Relaxed structures: Cmcm Pd3Te2(110) on P63mc AlN(10-10)

2 cells of Pd3Te2(110) on 7 of AlN(10-10), with [1-12] along [1-21-6]; the film is strained by +1.8% and +0.3% in the plane and −1.2% along its normal. The learned potential PET-MAD placed the film on the substrate, for up to three pairs of terminations. DFT then relaxed up to 6 Å on each side of the interface, with the rest of the substrate held and the rest of the film rigid, and the same atoms of each slab alone.

The interface (98 Al, 98 N, 48 Pd and 32 Te atoms), relaxed in r2SCAN+rVV10:
276
Lattice="3.1016 9.9436 0 -9.3047 4.9718 0 0 0 46.08" pbc="T T F"
N -3.103 3.088 6.773
N -0.002 3.088 6.773
N -6.205 8.06 6.773
N -3.103 8.06 6.773
N -0.002 8.06 6.773
N -6.205 13.031 6.773
N -3.103 13.031 6.773
Al -6.206 4.838 6.969
Al -3.104 4.838 6.969
Al -0.003 4.838 6.969
Al -6.206 9.81 6.969
Al -3.104 9.81 6.969
Al -0.003 9.81 6.969
Al -6.206 14.782 6.969
Al -4.653 2.504 7.539
Al -1.552 2.504 7.539
Al -7.755 7.476 7.539
Al -4.653 7.476 7.539
Al -1.552 7.476 7.539
Al 1.55 7.476 7.539
Al -4.653 12.448 7.539
N -7.756 5.576 7.602
N -4.655 5.576 7.602
N -1.553 5.576 7.602
N 1.548 5.576 7.602
N -4.655 10.548 7.602
N -1.553 10.548 7.602
N 1.548 10.548 7.602
N -4.653 3.065 9.412
N -1.552 3.065 9.412
Al -7.755 4.949 9.448
Al -4.653 4.949 9.448
Al -1.552 4.949 9.448
N -7.755 8.037 9.412
N -4.654 8.037 9.412
N -1.552 8.037 9.412
N 1.55 8.037 9.412
Al -7.755 9.921 9.448
Al -4.654 9.921 9.448
Al -1.552 9.921 9.448
Al 1.55 9.921 9.448
N -4.653 13.008 9.412
N -0.002 0.586 10.299
Al -3.103 2.49 10.295
Al -0.001 2.49 10.295
N -6.205 5.558 10.299
N -3.103 5.558 10.299
N -0.002 5.558 10.299
Al -6.204 7.461 10.295
Al -3.103 7.461 10.295
Al -0.001 7.461 10.295
N -6.205 10.53 10.299
N -3.103 10.53 10.299
N -0.002 10.53 10.299
Al -6.204 12.433 10.295
Al -3.103 12.433 10.295
N -3.102 3.066 12.093
N 0 3.066 12.093
Al -6.203 4.963 12.093
Al -3.102 4.963 12.093
Al 0 4.963 12.093
N -6.203 8.038 12.093
N -3.102 8.038 12.093
N 0 8.038 12.093
Al -6.203 9.935 12.093
Al -3.102 9.935 12.093
Al 0 9.935 12.093
N -6.203 13.01 12.093
N -3.102 13.01 12.093
Al -6.203 14.907 12.093
Al -1.551 2.478 12.988
N -7.754 5.552 12.988
N -4.652 5.552 12.988
N -1.551 5.552 12.988
N 1.551 5.552 12.988
Al -7.754 7.449 12.988
Al -4.652 7.449 12.988
Al -1.551 7.449 12.988
Al 1.551 7.449 12.988
N -4.652 10.524 12.988
N -1.551 10.524 12.988
N 1.551 10.524 12.988
Al -4.652 12.421 12.988
Al -1.551 12.421 12.988
N -4.652 3.066 14.779
N -1.551 3.066 14.779
Al -7.754 4.963 14.779
Al -4.652 4.963 14.779
Al -1.551 4.963 14.779
N -7.754 8.038 14.779
N -4.652 8.038 14.779
N -1.551 8.038 14.779
N 1.551 8.038 14.779
Al -7.754 9.935 14.779
Al -4.652 9.935 14.779
Al -1.551 9.935 14.779
Al 1.551 9.935 14.779
N -4.652 13.01 14.779
N 0 0.58 15.674
Al -3.102 2.478 15.674
Al 0 2.478 15.674
N -6.203 5.552 15.674
N -3.102 5.552 15.674
N 0 5.552 15.674
Al -6.203 7.449 15.674
Al -3.102 7.449 15.674
Al 0 7.449 15.674
N -6.203 10.524 15.674
N -3.102 10.524 15.674
N 0 10.524 15.674
Al -6.203 12.421 15.674
Al -3.102 12.421 15.674
N -3.102 3.066 17.465
N 0 3.066 17.465
Al -6.203 4.963 17.465
Al -3.102 4.963 17.465
Al 0 4.963 17.465
N -6.203 8.038 17.465
N -3.102 8.038 17.465
N 0 8.038 17.465
Al -6.203 9.935 17.465
Al -3.102 9.935 17.465
Al 0 9.935 17.465
N -6.203 13.01 17.465
N -3.102 13.01 17.465
Al -6.203 14.907 17.465
Al -1.551 2.478 18.36
N -7.754 5.552 18.36
N -4.652 5.552 18.36
N -1.551 5.552 18.36
N 1.551 5.552 18.36
Al -7.754 7.449 18.36
Al -4.652 7.449 18.36
Al -1.551 7.449 18.36
Al 1.551 7.449 18.36
N -4.652 10.524 18.36
N -1.551 10.524 18.36
N 1.551 10.524 18.36
Al -4.652 12.421 18.36
Al -1.551 12.421 18.36
N -4.64 3.064 20.14
Al 1.545 9.935 20.149
N -4.663 13.012 20.145
N -1.554 3.072 20.152
Al -7.755 4.977 20.165
Al -4.641 4.966 20.152
Al -1.556 4.97 20.154
N -7.757 8.033 20.169
N -4.65 8.044 20.152
N -1.563 8.032 20.163
N 1.55 8.035 20.154
Al -7.749 9.932 20.158
Al -4.66 9.935 20.162
Al -1.557 9.93 20.16
N -0.022 0.579 21.036
Al -3.096 2.482 21.046
Al -0.022 2.468 21.047
N 0.007 5.543 21.023
N -6.182 5.565 21.017
Al -0.001 7.434 21.033
Al -6.187 7.451 21.045
N -0.005 10.534 21.034
Al -3.099 12.407 20.986
N -3.1 5.543 21.055
Al -3.119 7.437 21.067
N -6.206 10.522 21.079
N -3.112 10.515 21.058
Al -6.206 12.417 21.05
N -3.07 13.01 22.736
Al -6.172 4.962 22.825
Al -0.04 4.985 22.831
N -0.01 8.068 22.81
Al 0.023 9.95 22.83
N -3.082 3.057 22.871
N -0.035 3.077 22.88
Al -3.068 4.968 22.902
N -6.192 8.076 22.864
N -3.156 8.07 22.888
Al -6.223 9.967 22.912
Al -3.135 9.951 22.882
N -6.194 13.017 22.858
Al -6.202 14.907 22.867
Al -7.758 7.321 23.524
N -7.732 5.521 23.553
Al -1.567 7.42 23.629
Al -1.56 12.396 23.627
N -4.632 5.542 23.679
N -1.534 5.624 23.657
N 1.5 5.653 23.688
Al 1.541 7.535 23.729
N 1.552 10.494 23.734
N -1.546 10.55 23.674
Al -4.6 12.489 23.654
Al -1.567 2.405 23.778
Al -4.676 7.37 23.781
N -4.671 10.624 23.757
Pd 1.351 9.27 25.594
Te -1.285 9.34 25.661
Te 0.576 5.493 25.815
Te -2.95 13.158 25.845
Pd -4.08 5.254 25.889
Te -7.436 7.074 26.091
Te -4.937 10.265 26.163
Te -2.196 2.976 26.438
Pd -4.91 7.721 26.359
Pd -6.862 12 26.796
Pd -1.271 11.523 27.336
Pd -0.304 7.546 27.423
Pd -6.468 5.118 27.628
Pd -7.233 9.183 27.608
Pd -0.066 1.98 27.889
Te -2.823 6.518 27.898
Pd -2.915 9.26 27.856
Pd -4.046 12.036 28.031
Te -5.947 14.18 28.045
Pd -0.833 4.72 28.117
Te -0.318 9.741 29.238
Te -4.92 3.519 29.281
Te 1.245 6.083 29.33
Te -6.419 7.267 29.349
Te -4.011 10.411 30.133
Te -0.917 2.97 30.194
Pd -3.886 7.64 30.234
Pd -2.824 4.98 30.326
Pd 2.224 10.171 30.294
Pd -5.883 12.505 30.279
Pd -3.265 2.055 30.899
Pd -6.366 9.513 30.899
Pd -5.598 5.453 31.154
Pd 0.606 7.939 31.154
Pd 0.163 5.011 31.634
Pd -8 7.249 31.632
Pd -1.797 9.735 31.632
Pd -2.938 12.469 31.634
Te -7.983 4.512 31.884
Te -1.78 6.998 31.884
Te -3.9 3.968 32.854
Te -5.453 7.692 32.855
Te 0.75 10.178 32.855
Te -7.002 11.426 32.854
Te 0.176 3.422 33.822
Te -2.925 10.88 33.822
Pd 0.194 0.683 34.074
Pd -1.768 5.412 34.072
Pd -2.908 8.14 34.074
Pd -4.869 12.87 34.072
Pd -2.2 2.484 34.579
Pd -5.302 9.942 34.579
Pd -4.558 5.874 34.803
Pd 1.645 8.36 34.803
Pd -4.999 2.911 35.333
Pd 1.204 5.397 35.333
Pd -6.999 7.686 35.324
Pd -0.796 10.172 35.324
Te -6.936 4.923 35.559
Te -0.733 7.409 35.559
Te -2.841 4.447 36.492
Te -4.354 8.095 36.477
Te 1.849 10.581 36.477
Te -5.943 11.905 36.492
Te 0.939 3.73 37.577
Te -2.162 11.188 37.577
Pd -0.888 5.803 37.735
Pd -8.191 5.959 37.718
Pd -1.988 8.445 37.718
Pd -3.989 13.261 37.735
Pd -1.487 2.775 37.98
Pd -4.589 10.233 37.98
Pd -3.743 6.22 38.221
Pd 2.46 8.706 38.221
Pd -4.285 3.466 38.411
Pd -6.09 7.812 38.387
Pd 0.113 10.298 38.387
Pd -7.386 10.923 38.411
Te -6.016 5.304 39.34
Te 0.187 7.79 39.34

The strained slab of Cmcm Pd3Te2(110) alone (48 Pd and 32 Te atoms), relaxed in r2SCAN+rVV10:
80
Lattice="3.1016 9.9436 0 -9.3047 4.9718 0 0 0 26.88" pbc="T T F"
Te -5.727 3.281 6.634
Te 0.477 5.771 6.632
Te -7.232 6.874 6.644
Te -1.03 9.358 6.643
Te -1.822 2.61 7.159
Te -4.923 10.072 7.159
Pd -3.682 4.457 7.898
Pd -4.937 7.465 7.902
Pd 1.268 9.945 7.898
Pd -6.785 11.918 7.901
Pd -7.286 9.117 8.049
Pd -1.084 11.599 8.055
Pd -6.469 5.075 8.443
Pd -0.269 7.559 8.442
Pd 0.293 1.911 8.718
Pd -0.819 4.584 8.716
Pd -2.808 9.366 8.72
Pd -3.921 12.042 8.72
Te -2.699 6.619 9.061
Te -5.799 14.081 9.063
Te -4.934 3.507 10.204
Te 1.269 5.994 10.205
Te -6.495 7.276 10.212
Te -0.291 9.762 10.211
Te -0.897 2.988 10.982
Te -3.998 10.445 10.983
Pd -2.819 4.999 11.267
Pd -3.923 7.685 11.282
Pd 2.282 10.171 11.284
Pd -5.92 12.456 11.265
Pd -3.262 2.037 11.824
Pd -6.363 9.495 11.824
Pd -5.594 5.434 12.08
Pd 0.609 7.92 12.08
Pd 0.167 4.992 12.559
Pd -7.997 7.231 12.557
Pd -1.794 9.717 12.557
Pd -2.935 12.45 12.559
Te -7.98 4.494 12.81
Te -1.777 6.98 12.81
Te -3.897 3.95 13.78
Te -5.45 7.673 13.781
Te 0.753 10.159 13.781
Te -6.999 11.408 13.78
Te 0.179 3.404 14.747
Te -2.922 10.862 14.747
Pd 0.197 0.664 14.999
Pd -1.765 5.394 14.998
Pd -2.905 8.122 14.999
Pd -4.866 12.852 14.998
Pd -2.197 2.466 15.504
Pd -5.298 9.923 15.504
Pd -4.555 5.856 15.728
Pd 1.648 8.341 15.728
Pd -6.996 7.667 16.25
Pd -0.793 10.153 16.25
Pd -4.996 2.892 16.259
Pd 1.207 5.378 16.259
Te -6.933 4.904 16.485
Te -0.73 7.39 16.485
Te -2.838 4.429 17.417
Te -4.351 8.077 17.402
Te 1.852 10.562 17.402
Te -5.94 11.886 17.417
Te 0.942 3.712 18.503
Te -2.159 11.169 18.503
Pd -8.188 5.94 18.644
Pd -1.985 8.426 18.644
Pd -0.885 5.784 18.66
Pd -3.986 13.242 18.66
Pd -1.484 2.757 18.905
Pd -4.586 10.214 18.905
Pd -3.74 6.202 19.146
Pd 2.463 8.687 19.146
Pd -4.282 3.447 19.337
Pd -6.087 7.794 19.312
Pd 0.116 10.28 19.312
Pd -7.383 10.905 19.337
Te -6.013 5.286 20.266
Te 0.19 7.772 20.266
